Relaxed structures: Pbcn W2C(010) on Pnma BaSi2O5(100)

3 cells of W2C(010) on 2 of BaSi2O5(100), with [100] along [001]; the film is strained by −1.7% and −2.6% in the plane and +2.4% along its normal. The learned potential PET-MAD placed the film on the substrate, for up to three pairs of terminations. DFT then relaxed up to 6 Å on each side of the interface, with the rest of the substrate held and the rest of the film rigid, and the same atoms of each slab alone.

The interface (12 Ba, 24 C, 60 O, 24 Si and 48 W atoms), relaxed in r2SCAN+rVV10:
168
Lattice="4.5807 0 0 0 15.316 0 0 0 46.08" pbc="T T F"
Ba 3.262 1.917 7.069
Ba 3.262 9.575 7.069
O 1.184 0.407 7.415
O 1.185 3.424 7.418
O 1.184 8.065 7.415
O 1.185 11.082 7.418
O 0.204 5.745 8.389
O 0.204 13.403 8.389
Si 0.653 4.213 8.672
Si 0.653 7.277 8.671
Si 0.653 11.871 8.672
Si 0.653 14.935 8.671
O 3.881 0.405 9.2
O 3.877 3.428 9.198
O 3.881 8.063 9.2
O 3.877 11.086 9.198
O 1.588 4.273 10.023
O 1.592 7.214 10.02
O 1.588 11.931 10.023
O 1.592 14.872 10.02
Si 2.921 0.359 10.523
Si 2.919 3.472 10.523
Si 2.921 8.017 10.523
Si 2.919 11.13 10.523
O 2.478 1.915 10.803
O 2.478 9.573 10.803
O 3.498 4.107 11.843
O 3.498 7.38 11.843
O 3.498 11.765 11.843
O 3.498 15.038 11.843
Ba 0.996 5.743 12.413
Ba 0.996 13.402 12.413
Ba 3.584 1.914 13.589
Ba 3.584 9.572 13.589
O 1.083 0.278 14.159
O 1.083 3.551 14.159
O 1.083 7.936 14.159
O 1.083 11.209 14.159
O 2.148 5.743 15.181
O 2.148 13.402 15.181
Si 1.669 4.201 15.475
Si 1.669 7.286 15.475
Si 1.669 11.859 15.475
Si 1.669 14.944 15.475
O 2.99 0.453 15.971
O 2.99 3.376 15.971
O 2.99 8.111 15.971
O 2.99 11.034 15.971
O 0.7 4.282 16.791
O 0.7 7.205 16.791
O 0.7 11.94 16.791
O 0.7 14.863 16.791
Si 3.959 0.372 17.287
Si 3.959 3.457 17.287
Si 3.959 8.03 17.287
Si 3.959 11.115 17.287
O 4.438 1.914 17.581
O 4.438 9.572 17.581
O 3.373 4.107 18.602
O 3.373 7.38 18.602
O 3.373 11.765 18.602
O 3.373 15.038 18.602
Ba 1.294 5.743 19.173
Ba 1.294 13.402 19.173
Ba 3.287 1.914 20.348
Ba 3.287 9.572 20.348
O 1.152 7.882 20.778
O 1.119 11.247 20.774
O 1.331 3.568 21.038
O 1.072 0.464 21.16
Si 0.632 7.378 22.179
Si 0.617 11.781 22.174
O 0.555 13.424 22.187
O 0.497 5.742 22.252
Si 0.945 4.174 22.447
O 3.715 7.977 22.439
O 3.677 11.241 22.436
Si 1.027 14.963 22.52
O 4.341 3.334 23.188
O 2.442 14.785 23.318
O 1.421 7.883 23.511
O 1.391 11.277 23.515
O 2.066 4.243 23.638
O 0.165 0.275 23.771
Si 3 8.092 23.919
Si 2.972 11.098 23.924
Si 3.228 3.365 24.393
Si 3.271 0.312 24.459
O 2.725 1.831 24.518
O 3.185 9.593 24.472
O 3.426 6.971 24.921
O 3.367 12.21 24.943
Ba 1.065 5.909 25.441
Ba 0.998 13.303 25.463
O 3.584 4.064 25.791
O 3.25 14.924 25.898
C 2.007 2.616 27.819
C 2.037 7.747 27.909
C 2.046 12.819 27.889
W 3.269 4.193 27.99
W 3.2 14.511 28.029
W 0.824 1.065 28.221
W 3.27 9.337 28.192
W 0.817 6.178 28.346
W 0.821 11.227 28.281
W 3.27 1.835 29.44
W 0.824 13.767 29.417
C 2.104 0.099 29.462
W 0.874 3.541 29.451
C 2.168 5.162 29.451
W 3.267 6.91 29.505
W 0.859 8.641 29.518
C 2.123 10.314 29.518
W 3.269 12.05 29.458
W 0.977 0.943 31.073
C 4.369 2.657 31.054
W 3.185 4.364 31.1
W 0.993 6.025 31.096
C 4.366 7.752 31.094
W 3.167 9.476 31.127
W 0.98 11.169 31.105
C 4.369 12.89 31.059
W 3.164 14.594 31.094
C 4.369 0.112 32.58
W 3.205 1.824 32.624
W 0.962 3.495 32.613
C 4.373 5.202 32.594
W 3.209 6.923 32.641
W 0.961 8.608 32.629
C 4.372 10.326 32.594
W 3.202 12.042 32.621
W 0.955 13.719 32.624
W 0.899 0.953 34.175
C 2.078 2.661 34.188
W 3.26 4.365 34.176
W 0.899 6.058 34.175
C 2.078 7.766 34.188
W 3.26 9.471 34.176
W 0.899 11.163 34.175
C 2.078 12.871 34.188
W 3.26 14.576 34.176
C 2.081 0.106 35.693
W 3.257 1.827 35.696
W 0.899 3.492 35.696
C 2.081 5.211 35.693
W 3.257 6.932 35.696
W 0.899 8.597 35.696
C 2.081 10.317 35.693
W 3.257 12.037 35.696
W 0.899 13.703 35.696
W 1.006 0.972 37.299
C 4.368 2.657 37.314
W 3.148 4.343 37.304
W 1.006 6.077 37.299
C 4.368 7.762 37.314
W 3.148 9.449 37.304
W 1.006 11.182 37.299
C 4.368 12.868 37.314
W 3.148 14.554 37.304
W 3.132 1.67 38.588
W 1.016 3.647 38.592
W 3.132 6.775 38.588
W 1.016 8.752 38.592
W 3.132 11.881 38.588
W 1.016 13.858 38.592
C 4.371 0.11 38.957
C 4.371 5.215 38.957
C 4.371 10.32 38.957

The strained slab of Pbcn W2C(010) alone (24 C and 48 W atoms), relaxed in r2SCAN+rVV10:
72
Lattice="4.5807 0 0 0 15.316 0 0 0 25.6" pbc="T T F"
C 2.032 2.688 7.26
C 2.032 7.793 7.26
C 2.032 12.899 7.26
W 0.803 1.119 7.611
W 3.261 4.256 7.611
W 0.803 6.225 7.611
W 3.261 9.362 7.611
W 0.803 11.33 7.61
W 3.261 14.467 7.611
C 2.032 0.136 8.876
W 3.244 1.825 8.879
W 0.82 3.552 8.879
C 2.032 5.241 8.876
W 3.244 6.93 8.879
W 0.82 8.657 8.879
C 2.032 10.346 8.875
W 3.244 12.035 8.879
W 0.82 13.762 8.879
W 0.935 0.963 10.504
C 4.322 2.688 10.478
W 3.129 4.413 10.504
W 0.935 6.069 10.504
C 4.322 7.794 10.478
W 3.129 9.518 10.504
W 0.935 11.174 10.504
C 4.322 12.899 10.478
W 3.129 14.624 10.504
C 4.322 0.136 11.999
W 3.154 1.852 12.034
W 0.91 3.525 12.034
C 4.322 5.241 11.999
W 3.154 6.957 12.034
W 0.91 8.63 12.034
C 4.322 10.346 11.999
W 3.154 12.062 12.034
W 0.91 13.736 12.034
W 0.852 0.981 13.583
C 2.031 2.689 13.596
W 3.213 4.394 13.585
W 0.852 6.087 13.583
C 2.031 7.795 13.596
W 3.213 9.499 13.585
W 0.852 11.192 13.583
C 2.031 12.9 13.596
W 3.213 14.605 13.585
C 2.034 0.135 15.102
W 3.21 1.855 15.105
W 0.852 3.521 15.105
C 2.034 5.24 15.102
W 3.21 6.961 15.105
W 0.852 8.626 15.105
C 2.034 10.345 15.102
W 3.21 12.066 15.105
W 0.852 13.731 15.105
W 0.959 1 16.708
C 4.321 2.686 16.722
W 3.102 4.372 16.713
W 0.959 6.106 16.708
C 4.321 7.791 16.722
W 3.102 9.477 16.713
W 0.959 11.211 16.708
C 4.321 12.896 16.722
W 3.102 14.583 16.713
W 3.085 1.699 17.997
W 0.969 3.676 18
W 3.085 6.804 17.997
W 0.969 8.781 18
W 3.085 11.909 17.997
W 0.969 13.886 18
C 4.324 0.138 18.366
C 4.324 5.244 18.366
C 4.324 10.349 18.366

The interface (12 Ba, 24 C, 60 O, 24 Si and 48 W atoms), relaxed in r2SCAN+rVV10:
168
Lattice="4.5807 0 0 0 15.316 0 0 0 46.08" pbc="T T F"
Ba 3.262 1.917 7.042
Ba 3.262 9.575 7.042
O 1.184 0.407 7.387
O 1.185 3.424 7.39
O 1.184 8.065 7.387
O 1.185 11.082 7.39
O 0.204 5.745 8.362
O 0.204 13.403 8.362
Si 0.653 4.213 8.645
Si 0.653 7.277 8.644
Si 0.653 11.871 8.645
Si 0.653 14.935 8.644
O 3.881 0.405 9.172
O 3.877 3.428 9.171
O 3.881 8.063 9.172
O 3.877 11.086 9.171
O 1.588 4.273 9.996
O 1.592 7.214 9.992
O 1.588 11.931 9.996
O 1.592 14.872 9.992
Si 2.921 0.359 10.495
Si 2.919 3.472 10.496
Si 2.921 8.017 10.495
Si 2.919 11.13 10.496
O 2.478 1.915 10.775
O 2.478 9.573 10.775
O 3.498 4.107 11.816
O 3.498 7.38 11.816
O 3.498 11.765 11.816
O 3.498 15.038 11.816
Ba 0.996 5.743 12.386
Ba 0.996 13.402 12.386
Ba 3.584 1.914 13.562
Ba 3.584 9.572 13.562
O 1.083 0.278 14.132
O 1.083 3.551 14.132
O 1.083 7.936 14.132
O 1.083 11.209 14.132
O 2.148 5.743 15.153
O 2.148 13.402 15.153
Si 1.669 4.201 15.447
Si 1.669 7.286 15.447
Si 1.669 11.859 15.447
Si 1.669 14.944 15.447
O 2.99 0.453 15.944
O 2.99 3.376 15.944
O 2.99 8.111 15.944
O 2.99 11.034 15.944
O 0.7 4.282 16.763
O 0.7 7.205 16.763
O 0.7 11.94 16.763
O 0.7 14.863 16.763
Si 3.959 0.372 17.26
Si 3.959 3.457 17.26
Si 3.959 8.03 17.26
Si 3.959 11.115 17.26
O 4.438 1.914 17.554
O 4.438 9.572 17.554
O 3.373 4.107 18.575
O 3.373 7.38 18.575
O 3.373 11.765 18.575
O 3.373 15.038 18.575
Ba 1.294 5.743 19.145
Ba 1.294 13.402 19.145
Ba 3.287 1.914 20.321
Ba 3.287 9.572 20.321
O 1.126 0.239 20.69
O 1.233 3.583 20.708
O 1.155 11.136 21.079
O 1.144 8.096 21.184
Si 0.778 4.095 22.131
Si 0.669 15.051 22.111
O 0.799 5.729 22.206
O 3.684 0.148 22.335
O 0.803 13.427 22.292
O 3.825 3.584 22.36
Si 1.244 7.27 22.535
Si 0.769 11.792 22.467
O 3.862 11.358 22.987
O 2.739 7.181 23.2
O 1.39 0.416 23.405
O 1.541 3.527 23.452
Si 2.982 0.421 23.806
Si 3.132 3.396 23.844
O 0.466 7.81 23.884
O 1.571 11.467 23.868
O 3.382 1.881 24.339
Si 3.053 11.014 24.386
Si 3.525 7.891 24.456
O 3.064 9.423 24.588
O 3.276 14.585 24.821
O 3.541 4.502 24.862
Ba 0.942 13.663 25.367
Ba 1.224 5.472 25.534
O 3.393 11.788 25.757
O 3.39 7.129 25.863
W 3.627 6.822 27.928
W 3.571 11.789 27.86
C 4.572 15.159 27.941
C 4.517 5.031 27.955
C 4.516 10.081 27.953
W 3.594 1.582 28.177
W 0.936 3.276 28.27
W 1.012 8.399 28.274
W 0.929 13.441 28.375
C 2.409 7.51 29.535
C 2.407 12.569 29.548
C 2.311 2.433 29.589
W 1.12 5.877 29.61
W 1.128 10.934 29.62
W 1.086 0.744 29.652
W 3.464 4.149 29.654
W 3.497 9.249 29.694
W 3.446 14.328 29.683
W 3.459 1.579 31.141
W 1.104 3.303 31.146
W 3.468 6.687 31.143
W 1.121 8.395 31.125
C 2.276 5.002 31.151
C 2.284 10.095 31.161
W 3.463 11.788 31.162
W 1.122 13.483 31.152
C 2.277 15.203 31.17
W 1.174 0.744 32.726
C 0 2.436 32.733
W 3.411 4.13 32.727
W 1.18 5.855 32.722
C 0.015 7.543 32.732
W 3.425 9.23 32.718
W 1.183 10.951 32.723
C 0.01 12.645 32.741
W 3.413 14.336 32.724
C 0.007 4.986 34.238
C 0.007 10.091 34.238
C 0.007 15.197 34.238
W 3.41 1.584 34.265
W 1.183 3.281 34.265
W 3.41 6.689 34.265
W 1.183 8.386 34.265
W 3.41 11.795 34.265
W 1.183 13.492 34.265
W 1.125 0.731 35.805
C 2.297 2.435 35.825
W 3.469 4.138 35.807
W 1.125 5.836 35.805
C 2.297 7.54 35.825
W 3.469 9.243 35.807
W 1.125 10.942 35.805
C 2.297 12.646 35.825
W 3.469 14.348 35.807
W 3.472 1.576 37.353
W 1.123 3.287 37.356
C 2.296 4.986 37.356
W 3.472 6.682 37.353
W 1.123 8.392 37.356
C 2.296 10.091 37.356
W 3.472 11.787 37.353
W 1.123 13.497 37.356
C 2.296 15.197 37.356
W 0.993 0.745 38.76
W 3.596 4.118 38.761
W 0.993 5.85 38.76
W 3.596 9.223 38.761
W 0.993 10.956 38.76
W 3.596 14.329 38.761
C 0.006 2.433 39.053
C 0.006 7.538 39.053
C 0.006 12.644 39.053

The strained slab of Pbcn W2C(010) alone (24 C and 48 W atoms), relaxed in r2SCAN+rVV10:
72
Lattice="4.5807 0 0 0 15.316 0 0 0 25.6" pbc="T T F"
C 0.054 4.991 7.186
C 0.054 10.096 7.186
C 0.054 15.202 7.186
W 3.673 1.586 7.506
W 1.017 3.291 7.506
W 3.673 6.692 7.506
W 1.017 8.396 7.506
W 3.674 11.797 7.505
W 1.017 13.501 7.506
C 2.345 2.439 8.889
C 2.345 7.544 8.889
C 2.345 12.649 8.889
W 1.15 0.753 8.968
W 3.541 4.125 8.968
W 1.15 5.858 8.968
W 3.541 9.23 8.968
W 1.15 10.963 8.968
W 3.541 14.335 8.968
W 3.522 1.58 10.454
W 1.168 3.298 10.454
C 2.345 4.991 10.463
W 3.522 6.685 10.454
W 1.168 8.403 10.454
C 2.345 10.097 10.463
W 3.522 11.79 10.454
W 1.168 13.508 10.454
C 2.345 15.202 10.463
W 1.228 0.746 12.033
C 0.055 2.439 12.043
W 3.463 4.132 12.034
W 1.228 5.851 12.033
C 0.055 7.544 12.043
W 3.463 9.237 12.034
W 1.228 10.956 12.033
C 0.055 12.649 12.043
W 3.463 14.343 12.034
C 0.056 4.992 13.55
C 0.056 10.097 13.55
C 0.056 15.203 13.55
W 3.458 1.59 13.576
W 1.232 3.287 13.577
W 3.458 6.695 13.576
W 1.232 8.392 13.577
W 3.458 11.801 13.576
W 1.232 13.498 13.577
W 1.173 0.737 15.117
C 2.345 2.441 15.136
W 3.517 4.144 15.118
W 1.173 5.842 15.117
C 2.345 7.546 15.136
W 3.517 9.249 15.118
W 1.173 10.948 15.117
C 2.345 12.652 15.136
W 3.517 14.354 15.118
W 3.52 1.582 16.665
W 1.171 3.293 16.667
C 2.345 4.992 16.668
W 3.52 6.688 16.665
W 1.171 8.398 16.667
C 2.345 10.097 16.668
W 3.52 11.793 16.665
W 1.171 13.503 16.667
C 2.345 15.203 16.668
W 1.042 0.751 18.071
W 3.644 4.124 18.073
W 1.042 5.856 18.071
W 3.644 9.229 18.073
W 1.042 10.962 18.071
W 3.644 14.335 18.073
C 0.055 2.439 18.364
C 0.055 7.544 18.364
C 0.055 12.65 18.364
